Relaxed crystal structures

ScZn3 (P63/mmc), relaxed in r2SCAN:
{"group": "P6_3/mmc", "cell": {"a": 5.859, "c": 4.324}, "sites": [["Sc", "2c", "1/3", "2/3", 0.25], ["Zn", "6h", 0.8428, 0.6856, 0.25]]}

LaZn2 (Imma), relaxed in r2SCAN:
{"group": "Imma", "cell": {"a": 4.672, "b": 7.608, "c": 7.465}, "sites": [["La", "4e", 0, 0.25, 0.5425], ["Zn", "8h", 0, 0.0632, 0.1635]]}

Pd3Zn4 (I4/mmm), relaxed in r2SCAN:
{"group": "I4/mmm", "cell": {"a": 3.083, "c": 20.494}, "sites": [["Pd", "2a", 0, 0, 0], ["Pd", "4e", 0, 0, 0.1442], ["Zn", "4e", 0, 0, 0.4281], ["Zn", "4e", 0, 0, 0.2853]]}

Pd3Zn4 (Immm), relaxed in r2SCAN:
{"group": "Immm", "cell": {"a": 2.931, "b": 3.25, "c": 20.446}, "sites": [["Pd", "2a", 0, 0, 0], ["Pd", "4i", 0, 0, 0.1442], ["Zn", "4i", 0, 0, 0.2853], ["Zn", "4i", 0, 0, 0.428]]}

Rh3Zn4 (I4/mmm), relaxed in r2SCAN:
{"group": "I4/mmm", "cell": {"a": 3.001, "c": 20.758}, "sites": [["Rh", "2a", 0, 0, 0], ["Rh", "4e", 0, 0, 0.1445], ["Zn", "4e", 0, 0, 0.4284], ["Zn", "4e", 0, 0, 0.2865]]}

Pd3Zn4 (R-3m), relaxed in r2SCAN:
{"group": "R-3m", "cell": {"a": 4.247, "c": 18.782}, "sites": [["Pd", "3a", 0, 0, 0], ["Pd", "6c", 0, 0, 0.4253], ["Zn", "6c", 0, 0, 0.1425], ["Zn", "6c", 0, 0, 0.2863]]}

YZn2 (Imma), relaxed in r2SCAN:
{"group": "Imma", "cell": {"a": 4.433, "b": 7.108, "c": 7.508}, "sites": [["Y", "4e", 0, 0.25, 0.5293], ["Zn", "8h", 0, 0.0435, 0.1659]]}

Pd3Zn4 (P-1), relaxed in r2SCAN:
{"group": "P-1", "cell": {"a": 5.296, "b": 6.277, "c": 6.649, "alpha": 112.54, "beta": 93.94, "gamma": 103.19}, "sites": [["Pd", "2i", 0.0705, 0.2828, 0.4284], ["Pd", "2i", 0.2387, 0.8606, 0.2721], ["Pd", "2i", 0.3708, 0.4084, 0.1354], ["Zn", "1a", 0, 0, 0], ["Zn", "1d", 0.5, 0, 0], ["Zn", "2i", 0.1232, 0.5591, 0.8511], ["Zn", "2i", 0.2681, 0.1409, 0.7049], ["Zn", "2i", 0.4189, 0.7053, 0.5563]]}

Pd3Zn4 (R-3), relaxed in r2SCAN:
{"group": "R-3", "cell": {"a": 11.396, "c": 5.226}, "sites": [["Pd", "18f", 0.0492, 0.2325, 0.1806], ["Zn", "3a", 0, 0, 0], ["Zn", "3b", 0, 0, 0.5], ["Zn", "18f", 0.0505, 0.2468, 0.6761]]}

Pd3Zn4 (C2/m), relaxed in r2SCAN:
{"group": "C2/m", "cell": {"a": 7.658, "b": 4.091, "c": 6.539, "beta": 106.83}, "sites": [["Pd", "2a", 0, 0, 0], ["Pd", "4i", 0.4141, 0, 0.2787], ["Zn", "4i", 0.2928, 0, 0.8598], ["Zn", "4i", 0.136, 0, 0.4281]]}
